Relaxed structures from a DFT study of the reaction O-H* + O-TaCl4* → (O)2TaCl3* + HCl (later ligand exchange; following O-H* + TaCl5 → O-TaCl4* + HCl; the grafted Ta is bonded to one O and one OH of the surface) on amorphous SiO2 with 4.1 OH per nm²

They can include metastable forms and reference structures, such as a clean host or a free molecule. Learned potentials proposed many of the starting structures, and made any amorphous part.

A slab (Cl4H11O60Si29Ta), relaxed in r2SCAN+rVV10 with the first 34 atoms held:
105
Lattice="12.0481 0 0 -0.1842 12.0409 0 0 0 25" pbc="T T F"
H 6.495 8.504 6
H 1.397 2.37 6.221
H 5.891 4.253 6.189
H 11.44 11.547 6.236
O 0.269 11.591 6.618
O 0.771 2.226 6.933
O 8.161 3.645 7.092
H 10.633 4.226 7.212
Si 6.606 3.958 7.436
Si 6.571 8.685 7.449
Si 0.771 0.764 7.654
O 7.192 10.182 7.744
H 2.94 4.14 7.884
Si 9.444 3.98 8.027
O 5.941 2.668 8.148
O 7.549 7.546 8.092
O 5.076 8.57 8.086
O 2.237 0.405 8.21
O 6.488 5.182 8.481
O 9.145 0.083 8.704
O 11.695 0.874 8.784
O 9.067 5.368 8.81
O 3.884 10.753 8.875
O 9.703 2.679 8.951
Si 7.654 6.183 8.968
Si 7.948 10.878 9.001
Si 3.326 0.06 9.347
Si 10.2 1.178 9.301
Si 4.285 9.267 9.312
O 8.806 9.659 9.647
O 2.968 8.441 9.835
O 6.863 11.426 10.101
O 5.329 9.28 10.562
O 2.308 11.819 10.685
Si 2.999 4.287 9.331
O 2.994 5.884 9.455
O 4.477 1.163 9.663
Si 5.362 2.52 9.675
O 4.375 3.748 9.987
O 1.793 3.569 10.147
O 7.311 6.443 10.528
Si 2.851 7.016 10.568
O 10.297 1.068 10.905
O 6.507 2.648 10.852
Si 9.23 9.492 11.204
O 1.413 6.786 11.28
O 10.725 9.986 11.462
O 11.726 3.215 11.568
O 4.152 7.014 11.553
Si 1.297 3.285 11.67
O 9.01 7.981 11.714
Si 7.09 11.446 11.714
O 9.033 3.147 11.804
Si 10.444 2.313 11.943
Si 7.649 7.137 11.935
Si 4.942 8.404 11.906
Si 7.592 2.434 12.044
Si 2.014 0.271 12.146
O 7.837 0.851 12.139
O 8.233 10.394 12.084
O 1.971 1.904 12.221
O 0.335 11.783 12.354
O 6.399 8.019 12.494
O 1.695 4.556 12.621
Si 1.175 6.099 12.737
O 5.85 11.146 12.705
O 3.907 9.217 12.834
Si 11.454 10.549 12.793
O 7.947 6.075 13.117
O 11.701 6.123 13.311
O 0.26 9.283 13.313
O 2.753 11.597 13.272
O 10.681 1.763 13.426
O 7.208 2.801 13.617
O 1.953 7.132 13.732
O 10.405 11.171 13.868
Si 3.325 10.235 13.958
Si 1.142 8.414 14.365
Si 5.943 11.147 14.36
Si 10.331 0.606 14.51
H 7.661 4.219 14.618
Si 8.239 6.348 14.681
O 6.209 0.648 14.815
O 8.789 0.927 14.907
Si 7.393 1.709 14.865
Si 11.308 6.418 14.883
H 7.201 9.355 14.872
O 2.247 9.462 14.893
O 7.195 10.323 14.927
O 4.543 10.605 14.93
O 9.741 6.799 14.958
O 7.979 4.834 15.321
O 7.202 7.449 15.264
O 0.096 7.731 15.396
O 11.682 5.103 15.719
O 11.282 0.695 15.804
O 7.201 2.576 16.223
H 7.142 7.484 16.227
H 11.106 1.402 16.434
H 11.127 4.76 16.431
Cl 5.406 4.927 17.023
Ta 7.512 4.031 17.359
Cl 9.804 3.305 17.488
Cl 8.332 6.16 17.983
Cl 7.018 3.143 19.378

A slab (Cl4H11O60Si29Ta), relaxed in r2SCAN+rVV10 with the first 34 atoms held:
105
Lattice="12.0481 0 0 -0.1842 12.0409 0 0 0 25" pbc="T T F"
H 6.495 8.504 6
H 1.397 2.37 6.221
H 5.891 4.253 6.189
H 11.44 11.547 6.236
O 0.269 11.591 6.618
O 0.771 2.226 6.933
O 8.161 3.645 7.092
H 10.633 4.226 7.212
Si 6.606 3.958 7.436
Si 6.571 8.685 7.449
Si 0.771 0.764 7.654
O 7.192 10.182 7.744
H 2.94 4.14 7.884
Si 9.444 3.98 8.027
O 5.941 2.668 8.148
O 7.549 7.546 8.092
O 5.076 8.57 8.086
O 2.237 0.405 8.21
O 6.488 5.182 8.481
O 9.145 0.083 8.704
O 11.695 0.874 8.784
O 9.067 5.368 8.81
O 3.884 10.753 8.875
O 9.703 2.679 8.951
Si 7.654 6.183 8.968
Si 7.948 10.878 9.001
Si 3.326 0.06 9.347
Si 10.2 1.178 9.301
Si 4.285 9.267 9.312
O 8.806 9.659 9.647
O 2.968 8.441 9.835
O 6.863 11.426 10.101
O 5.329 9.28 10.562
O 2.308 11.819 10.685
Si 3 4.289 9.331
O 2.994 5.886 9.457
O 4.476 1.164 9.663
Si 5.362 2.52 9.675
O 4.376 3.749 9.987
O 1.795 3.575 10.152
O 7.305 6.441 10.525
Si 2.85 7.017 10.57
O 10.299 1.066 10.905
O 6.507 2.648 10.851
Si 9.231 9.488 11.203
O 1.413 6.79 11.284
O 10.728 9.978 11.46
O 11.725 3.216 11.564
O 4.149 7.016 11.558
Si 1.294 3.289 11.673
O 9.007 7.976 11.709
Si 7.094 11.447 11.715
O 9.035 3.149 11.793
Si 10.444 2.313 11.939
Si 7.648 7.129 11.932
Si 4.944 8.405 11.907
Si 7.595 2.436 12.04
Si 2.014 0.274 12.145
O 7.841 0.853 12.136
O 8.237 10.394 12.082
O 1.97 1.907 12.222
O 0.334 11.785 12.352
O 6.398 8.013 12.494
O 1.681 4.56 12.63
Si 1.166 6.106 12.741
O 5.862 11.148 12.718
O 3.914 9.22 12.84
Si 11.453 10.552 12.789
O 7.947 6.058 13.105
O 11.689 6.144 13.306
O 0.268 9.292 13.313
O 2.755 11.6 13.272
O 10.678 1.766 13.423
O 7.221 2.809 13.613
O 1.949 7.134 13.738
O 10.398 11.173 13.858
Si 3.332 10.242 13.959
Si 1.146 8.424 14.368
Si 5.953 11.154 14.373
Si 10.331 0.607 14.506
H 7.777 4.22 14.614
Si 8.237 6.371 14.669
O 6.215 0.661 14.817
O 8.794 0.937 14.915
Si 7.398 1.724 14.866
Si 11.256 6.48 14.857
O 9.708 6.947 14.881
O 2.256 9.465 14.896
O 4.547 10.614 14.935
H 7.172 9.368 15.036
O 7.199 10.333 14.955
O 8.088 4.842 15.313
O 7.185 7.415 15.313
O 0.091 7.749 15.398
O 11.518 5.132 15.688
O 11.297 0.684 15.79
H 6.486 7.056 15.877
O 7.209 2.613 16.212
H 11.131 1.388 16.424
H 11.075 4.931 16.519
Cl 5.541 5.101 16.974
Ta 7.611 4.044 17.358
Cl 9.821 3.168 17.527
Cl 8.55 6.094 17.986
Cl 6.957 3.206 19.351

A slab (Cl4H11O60Si29Ta), relaxed in r2SCAN+rVV10 with the first 34 atoms held:
105
Lattice="12.0481 0 0 -0.1842 12.0409 0 0 0 25" pbc="T T F"
H 6.495 8.504 6
H 1.397 2.37 6.221
H 5.891 4.253 6.189
H 11.44 11.547 6.236
O 0.269 11.59 6.618
O 0.771 2.226 6.933
O 8.161 3.645 7.092
H 10.634 4.226 7.212
Si 6.606 3.958 7.436
Si 6.571 8.685 7.449
Si 0.771 0.764 7.654
O 7.192 10.182 7.744
H 2.94 4.14 7.884
Si 9.444 3.98 8.027
O 5.941 2.668 8.148
O 7.549 7.546 8.092
O 5.076 8.57 8.086
O 2.237 0.405 8.21
O 6.488 5.182 8.481
O 9.145 0.083 8.704
O 11.695 0.874 8.784
O 9.067 5.368 8.81
O 3.884 10.753 8.875
O 9.703 2.679 8.951
Si 7.654 6.183 8.968
Si 7.948 10.878 9
Si 3.326 0.06 9.346
Si 10.2 1.178 9.301
Si 4.285 9.267 9.312
O 8.806 9.659 9.647
O 2.968 8.441 9.835
O 6.863 11.426 10.101
O 5.329 9.28 10.562
O 2.308 11.819 10.685
Si 3.01 4.294 9.33
O 3.012 5.891 9.452
O 4.472 1.164 9.66
Si 5.363 2.517 9.668
O 4.38 3.747 9.987
O 1.804 3.593 10.158
O 7.316 6.418 10.534
Si 2.855 7.017 10.567
O 6.526 2.63 10.809
O 10.333 1.084 10.904
Si 9.202 9.475 11.215
O 1.413 6.788 11.272
O 11.726 3.256 11.548
O 10.687 9.991 11.511
O 4.141 7.023 11.569
Si 1.293 3.305 11.672
O 8.995 7.961 11.712
Si 7.102 11.482 11.705
O 9.04 3.173 11.776
Si 10.447 2.348 11.921
Si 4.955 8.401 11.909
Si 7.602 2.442 12.009
Si 7.647 7.09 11.957
Si 2.012 0.278 12.144
O 7.928 0.863 12.065
O 8.191 10.37 12.101
O 1.952 1.912 12.218
O 0.335 11.781 12.373
O 6.403 8.002 12.49
O 1.673 4.572 12.643
Si 1.17 6.122 12.735
O 5.857 11.275 12.715
O 3.95 9.245 12.845
Si 11.428 10.576 12.824
O 7.928 6.051 13.164
O 11.689 6.175 13.296
O 2.765 11.613 13.269
O 10.708 1.818 13.413
O 0.226 9.314 13.379
O 7.135 2.791 13.525
O 1.952 7.163 13.721
O 10.374 11.23 13.892
Si 3.363 10.265 13.959
Si 1.17 8.448 14.378
Si 5.946 11.256 14.365
Si 10.309 0.694 14.505
H 8.037 10.46 14.577
Si 8.238 6.497 14.702
O 9.703 7.199 14.714
O 8.747 0.972 14.836
Si 7.371 1.837 14.836
Si 11.199 6.612 14.796
O 6.208 0.728 14.888
O 2.284 9.486 14.892
O 7.14 10.271 14.876
O 4.575 10.653 14.935
H 7.072 8.373 15.201
O 7.127 7.418 15.37
O 0.141 7.744 15.428
O 8.402 5.102 15.599
H 9.354 4.856 15.664
O 11.167 5.237 15.671
O 11.211 0.796 15.831
O 7.264 2.731 16.164
H 10.964 1.462 16.483
H 11.327 5.229 16.62
Cl 5.482 5.083 16.701
Ta 7.441 4.123 17.426
Cl 9.709 3.316 17.702
Cl 8.136 6.08 18.482
Cl 6.619 3.049 19.235

A slab (Cl4H11O60Si29Ta), relaxed in r2SCAN+rVV10 with the first 34 atoms held:
105
Lattice="12.0481 0 0 -0.1842 12.0409 0 0 0 25" pbc="T T F"
H 6.495 8.504 6
H 1.397 2.37 6.221
H 5.891 4.253 6.189
H 11.44 11.547 6.236
O 0.269 11.591 6.618
O 0.771 2.226 6.933
O 8.161 3.645 7.092
H 10.633 4.226 7.212
Si 6.606 3.958 7.436
Si 6.571 8.685 7.449
Si 0.771 0.764 7.654
O 7.192 10.182 7.744
H 2.94 4.14 7.884
Si 9.444 3.98 8.027
O 5.941 2.668 8.148
O 7.549 7.546 8.092
O 5.076 8.57 8.086
O 2.237 0.405 8.21
O 6.488 5.182 8.481
O 9.145 0.083 8.704
O 11.695 0.874 8.784
O 9.067 5.368 8.81
O 3.884 10.753 8.875
O 9.703 2.679 8.951
Si 7.654 6.183 8.968
Si 7.948 10.878 9.001
Si 3.326 0.06 9.347
Si 10.2 1.178 9.301
Si 4.285 9.267 9.312
O 8.806 9.659 9.647
O 2.968 8.441 9.835
O 6.863 11.426 10.101
O 5.329 9.28 10.562
O 2.308 11.819 10.685
Si 3 4.291 9.331
O 2.994 5.887 9.453
O 4.476 1.164 9.663
Si 5.362 2.521 9.675
O 4.378 3.751 9.985
O 1.798 3.575 10.154
O 7.319 6.438 10.527
Si 2.849 7.016 10.569
O 10.303 1.07 10.905
O 6.505 2.645 10.854
Si 9.224 9.489 11.207
O 1.411 6.79 11.278
O 10.715 9.996 11.467
O 11.728 3.215 11.561
O 4.15 7.012 11.553
Si 1.297 3.291 11.675
O 9.008 7.982 11.72
Si 7.094 11.463 11.705
O 9.034 3.159 11.784
Si 10.441 2.324 11.932
Si 7.656 7.115 11.944
Si 4.95 8.395 11.905
Si 7.598 2.441 12.04
Si 2.02 0.274 12.149
O 7.864 0.858 12.118
O 8.224 10.395 12.096
O 1.974 1.908 12.224
O 0.335 11.796 12.369
O 6.405 8.009 12.486
O 1.673 4.565 12.63
Si 1.155 6.112 12.738
O 5.85 11.191 12.697
O 3.925 9.219 12.836
Si 11.456 10.557 12.792
O 7.959 6.053 13.118
O 11.677 6.167 13.293
O 0.267 9.3 13.313
O 2.764 11.593 13.272
O 10.665 1.781 13.422
O 7.225 2.793 13.613
O 1.944 7.139 13.731
O 10.386 11.173 13.866
Si 3.337 10.23 13.96
Si 5.936 11.179 14.344
Si 1.141 8.422 14.369
Si 10.336 0.625 14.503
H 8.037 10.431 14.579
H 7.669 4.27 14.668
Si 8.193 6.405 14.695
O 6.207 0.667 14.83
O 8.769 0.859 14.877
Si 7.405 1.724 14.876
Si 11.257 6.465 14.863
O 9.702 6.893 14.926
O 2.256 9.464 14.893
O 7.142 10.22 14.871
O 4.566 10.599 14.929
H 7.125 8.357 15.209
O 7.116 7.393 15.325
O 7.97 4.894 15.362
O 0.077 7.756 15.389
O 11.61 5.137 15.68
O 11.285 0.702 15.793
O 7.258 2.593 16.221
H 11.116 1.411 16.425
H 11.068 4.77 16.392
Cl 5.469 4.884 17.191
Cl 9.893 3.226 17.402
Ta 7.594 4.036 17.404
Cl 8.489 6.074 18.055
Cl 7.196 3.056 19.403

A slab (Cl3H10O60Si29Ta), relaxed in r2SCAN+rVV10 with the first 34 atoms held:
103
Lattice="12.0481 0 0 -0.1842 12.0409 0 0 0 25" pbc="T T F"
H 6.495 8.504 6
H 1.397 2.37 6.221
H 5.891 4.253 6.189
H 11.44 11.547 6.236
O 0.269 11.591 6.618
O 0.771 2.226 6.933
O 8.161 3.645 7.092
H 10.633 4.226 7.212
Si 6.606 3.958 7.436
Si 6.571 8.685 7.449
Si 0.771 0.764 7.654
O 7.192 10.182 7.744
H 2.94 4.14 7.884
Si 9.444 3.98 8.027
O 5.941 2.668 8.148
O 7.549 7.546 8.092
O 5.076 8.57 8.086
O 2.237 0.405 8.21
O 6.488 5.182 8.481
O 9.145 0.083 8.704
O 11.695 0.874 8.784
O 9.067 5.368 8.81
O 3.884 10.753 8.875
O 9.703 2.679 8.951
Si 7.654 6.183 8.968
Si 7.948 10.878 9.001
Si 3.326 0.06 9.347
Si 10.2 1.178 9.301
Si 4.285 9.267 9.312
O 8.806 9.659 9.647
O 2.968 8.441 9.835
O 6.863 11.426 10.101
O 5.329 9.28 10.562
O 2.308 11.819 10.685
Si 3.014 4.294 9.329
O 3.004 5.889 9.456
O 4.472 1.166 9.662
Si 5.364 2.518 9.67
O 4.389 3.754 9.986
O 1.815 3.572 10.148
O 7.328 6.416 10.538
Si 2.845 7.018 10.57
O 6.521 2.628 10.825
O 10.334 1.087 10.903
Si 9.2 9.474 11.215
O 1.402 6.782 11.273
O 11.735 3.263 11.534
O 10.689 9.989 11.494
O 4.135 7.023 11.569
Si 1.304 3.301 11.665
O 8.999 7.965 11.722
Si 7.103 11.487 11.702
O 9.045 3.182 11.757
Si 10.454 2.363 11.904
Si 4.955 8.397 11.908
Si 7.614 2.446 12.01
Si 7.654 7.085 11.967
Si 2.009 0.272 12.145
O 7.935 0.866 12.073
O 8.189 10.374 12.1
O 1.95 1.906 12.222
O 0.329 11.78 12.369
O 6.405 8.002 12.481
O 1.697 4.565 12.629
Si 1.167 6.109 12.738
O 5.849 11.299 12.706
Si 11.435 10.558 12.809
O 3.961 9.245 12.851
O 7.933 6.06 13.179
O 11.698 6.124 13.32
O 2.755 11.602 13.271
O 10.711 1.831 13.397
O 0.236 9.305 13.36
O 7.189 2.79 13.548
O 1.952 7.157 13.711
O 10.368 11.208 13.872
Si 3.353 10.253 13.963
Si 1.153 8.425 14.378
Si 5.937 11.272 14.353
Si 10.356 0.679 14.468
H 8.04 10.506 14.525
Si 8.182 6.497 14.739
Si 7.432 1.809 14.832
O 9.707 7.035 14.848
O 6.235 0.742 14.891
O 8.802 0.946 14.856
Si 11.222 6.498 14.852
O 2.275 9.469 14.89
O 7.154 10.311 14.851
O 4.569 10.672 14.931
H 7.134 8.516 15.087
O 7.143 7.57 15.306
O 0.119 7.724 15.409
O 11.331 0.763 15.749
O 11.394 5.145 15.719
O 7.998 5.184 15.674
H 11.501 1.616 16.154
O 7.367 2.68 16.198
H 10.935 5.108 16.569
Ta 7.423 4.233 17.207
Cl 5.491 5.413 17.304
Cl 9.389 4.92 18.26
Cl 6.902 3.069 19.162

A slab (Cl3H10O60Si29Ta), relaxed in r2SCAN+rVV10 with the first 34 atoms held:
103
Lattice="12.0481 0 0 -0.1842 12.0409 0 0 0 25" pbc="T T F"
H 6.495 8.504 6
H 1.397 2.37 6.221
H 5.891 4.253 6.189
H 11.44 11.547 6.236
O 0.269 11.59 6.618
O 0.771 2.226 6.933
O 8.161 3.645 7.092
H 10.634 4.226 7.212
Si 6.606 3.958 7.436
Si 6.571 8.685 7.449
Si 0.771 0.764 7.654
O 7.192 10.182 7.744
H 2.94 4.14 7.884
Si 9.444 3.98 8.027
O 5.941 2.668 8.148
O 7.549 7.546 8.092
O 5.076 8.57 8.086
O 2.237 0.405 8.21
O 6.488 5.182 8.481
O 9.145 0.083 8.704
O 11.695 0.874 8.784
O 9.067 5.368 8.81
O 3.884 10.753 8.875
O 9.703 2.679 8.951
Si 7.654 6.183 8.968
Si 7.948 10.878 9
Si 3.326 0.06 9.346
Si 10.2 1.178 9.301
Si 4.285 9.267 9.312
O 8.806 9.659 9.647
O 2.968 8.441 9.835
O 6.863 11.426 10.101
O 5.329 9.28 10.562
O 2.308 11.819 10.685
Si 3.009 4.294 9.332
O 2.994 5.889 9.468
O 4.472 1.166 9.662
Si 5.364 2.519 9.672
O 4.384 3.752 9.985
O 1.807 3.578 10.155
O 7.32 6.421 10.534
Si 2.843 7.022 10.58
O 6.52 2.632 10.828
O 10.339 1.085 10.902
Si 9.209 9.476 11.21
O 1.407 6.791 11.299
O 10.702 9.982 11.475
O 11.734 3.257 11.556
O 4.136 7.028 11.575
Si 1.303 3.302 11.673
O 9.004 7.965 11.713
Si 7.11 11.484 11.704
O 9.048 3.176 11.771
Si 10.454 2.349 11.918
Si 4.957 8.402 11.91
Si 7.615 2.441 12.014
Si 7.654 7.097 11.955
Si 2.016 0.279 12.144
O 7.944 0.863 12.055
O 8.199 10.372 12.099
O 1.96 1.91 12.223
O 0.337 11.783 12.361
O 6.409 8.008 12.483
O 1.697 4.565 12.639
O 5.868 11.3 12.726
Si 1.174 6.108 12.762
Si 11.453 10.55 12.788
O 3.964 9.252 12.852
O 7.938 6.066 13.162
O 0.271 9.298 13.321
O 2.765 11.614 13.27
O 10.706 1.801 13.406
O 11.705 6.123 13.354
O 7.184 2.766 13.552
O 1.96 7.15 13.743
O 10.388 11.18 13.858
Si 3.362 10.266 13.962
Si 1.168 8.442 14.374
Si 5.947 11.269 14.375
Si 10.35 0.641 14.471
H 8.041 10.498 14.612
Si 8.207 6.507 14.71
O 8.788 0.893 14.833
Si 7.439 1.799 14.849
O 9.71 7.094 14.809
O 6.237 0.734 14.93
Si 11.226 6.551 14.867
O 2.281 9.487 14.891
O 7.141 10.282 14.881
O 4.572 10.674 14.938
H 7.1 8.455 15.152
O 7.126 7.501 15.335
O 0.116 7.782 15.415
O 8.112 5.135 15.59
O 11.302 0.711 15.766
O 11.374 5.229 15.789
O 7.444 2.7 16.188
H 11.175 1.435 16.386
H 11.221 5.335 16.734
Ta 8.091 4.184 17.169
Cl 9.836 2.832 17.904
Cl 9.197 5.978 18.244
Cl 6.229 4.391 18.431

A slab (Cl3H10O60Si29Ta), relaxed in r2SCAN+rVV10 with the first 34 atoms held:
103
Lattice="12.0481 0 0 -0.1842 12.0409 0 0 0 25" pbc="T T F"
H 6.495 8.504 6
H 1.397 2.37 6.221
H 5.891 4.253 6.189
H 11.44 11.547 6.236
O 0.269 11.591 6.618
O 0.771 2.226 6.933
O 8.161 3.645 7.092
H 10.633 4.226 7.212
Si 6.606 3.958 7.436
Si 6.571 8.685 7.449
Si 0.771 0.764 7.654
O 7.192 10.182 7.744
H 2.94 4.14 7.884
Si 9.444 3.98 8.027
O 5.941 2.668 8.148
O 7.549 7.546 8.092
O 5.076 8.57 8.086
O 2.237 0.405 8.21
O 6.488 5.182 8.481
O 9.145 0.083 8.704
O 11.695 0.874 8.784
O 9.067 5.368 8.81
O 3.884 10.753 8.875
O 9.703 2.679 8.951
Si 7.654 6.183 8.968
Si 7.948 10.878 9.001
Si 3.326 0.06 9.347
Si 10.2 1.178 9.301
Si 4.285 9.267 9.312
O 8.806 9.659 9.647
O 2.968 8.441 9.835
O 6.863 11.426 10.101
O 5.329 9.28 10.562
O 2.308 11.819 10.685
Si 3.009 4.292 9.329
O 2.996 5.889 9.457
O 4.471 1.166 9.661
Si 5.362 2.518 9.667
O 4.384 3.753 9.986
O 1.808 3.575 10.149
O 7.321 6.414 10.538
Si 2.841 7.018 10.57
O 6.525 2.634 10.812
O 10.327 1.082 10.903
Si 9.21 9.478 11.212
O 1.401 6.785 11.281
O 11.732 3.258 11.543
O 10.7 9.981 11.498
O 4.132 7.022 11.567
Si 1.301 3.299 11.667
O 9.001 7.963 11.712
Si 7.1 11.47 11.714
O 9.044 3.171 11.764
Si 10.454 2.349 11.915
Si 4.947 8.401 11.904
Si 7.607 2.446 12.004
Si 7.652 7.1 11.955
Si 2.008 0.273 12.143
O 7.903 0.863 12.098
O 8.198 10.37 12.088
O 1.952 1.907 12.221
O 0.335 11.772 12.366
O 6.393 7.992 12.486
O 1.704 4.563 12.631
Si 1.18 6.108 12.746
O 5.858 11.24 12.724
Si 11.427 10.566 12.819
O 3.95 9.237 12.853
O 7.94 6.076 13.178
O 2.762 11.611 13.268
O 10.714 1.816 13.402
O 11.717 6.112 13.35
O 0.225 9.306 13.379
O 7.162 2.827 13.53
O 1.962 7.161 13.718
O 10.369 11.224 13.871
Si 3.359 10.265 13.96
Si 1.162 8.436 14.38
Si 5.963 11.255 14.379
Si 10.326 0.676 14.485
Si 8.24 6.516 14.713
O 6.211 0.756 14.848
Si 7.393 1.829 14.803
O 9.741 7.066 14.846
O 8.802 1.065 14.898
Si 11.253 6.507 14.874
O 2.282 9.478 14.891
O 4.568 10.668 14.935
H 7.306 9.517 14.959
O 7.24 10.487 14.953
O 7.287 7.734 15.231
O 0.152 7.724 15.432
H 6.418 7.479 15.563
O 8.01 5.239 15.682
O 11.3 0.751 15.771
O 11.378 5.163 15.762
H 11.38 1.586 16.235
O 7.229 2.726 16.17
H 10.902 5.12 16.599
Cl 5.42 5.65 16.98
Ta 7.284 4.274 17.142
Cl 9.276 4.619 18.282
Cl 6.368 3.368 19.075
